K3Ag2AuF6 (C2/m)

K3Ag2AuF6 was modelled from NaAgF2 (C2/m; itself a constructed crystal) by replacing 33.3% of the Ag by Au in an ordered pattern, then replacing Na by K.

Structure relaxed by r2SCAN in our DFT code. Relaxed separately: the hybrid HSE06 (VASP) and PBEsol (our DFT code).

Computing times, on virtual CPUs of a shared AMD EPYC server
Method | k-points | One run
r2SCAN (our DFT code) | 5×5×4 | 74 s on 1 CPU
PBEsol (our DFT code) | 5×5×4 | 59 s on 1 CPU
r2SCAN+D3(BJ)-ATM (our DFT code) | 5×5×4 | 51 s on 1 CPU
HISS+SOC (our DFT code) | 3×3×3 | 2.3 min on 6 CPUs
HSE06 (VASP) | 3×3×3 | not given
One run is the wall time to compute the 12-atom cell from scratch, at fixed geometry with those k-points, plus any analysis of its bands, orbitals and charges, which differs between methods. Semilocal runs correct the energies, forces and stresses of HISS+SOC (our DFT code) and HSE06 (VASP) for a coarse k-mesh, and a single run's time leaves them out.

The HSE06 k-mesh is coarse, which can put its gap about 0.05 eV off.

The crystal is monoclinic (C2/m). Its primitive cell in POSCAR format:
K3Ag2AuF6
1.0
3.2627 -5.6501 -0.0057
6.5245 -0.005 0.0057
1.0886 1.8841 6.8751
F K Au Ag
6 3 1 2
Direct
0.4078 0.5922 0.2118
0.7358 0.9374 0.2016
0.0626 0.2642 0.2016
0.5922 0.4078 0.7882
0.9374 0.7358 0.7984
0.2642 0.0626 0.7984
0 0 0
0.3301 0.3301 0
0.6699 0.6699 0
0.5 0.5 0.5
0.8433 0.8433 0.5
0.1567 0.1567 0.5

Band gap (eV): r2SCAN gives 2.97, HSE06 gives 4.18, PBEsol gives 2.57
Formation energy (eV/atom): r2SCAN gives −1.952, HSE06 gives −1.907, PBEsol gives −1.744
Volume per atom (Å³): r2SCAN gives 21.10, HSE06 gives 22.78, PBEsol gives 21.17
Harmonic-mean electron mass (m_e): r2SCAN gives 1.149, HSE06 gives 1.121, PBEsol gives 1.170

In r2SCAN the valence edge is mainly Ag d and F p. AK13 in the program VASP disagrees on the harmonic-mean electron mass, giving 2.429 m_e. LDA in the program VASP has no result, as its relaxation didn't settle in 14 steps.

At 0 K, r2SCAN finds a vibration that is very soft or unstable, though the hybrid HISS+SOC in our DFT code finds no imaginary vibration at the zone centre.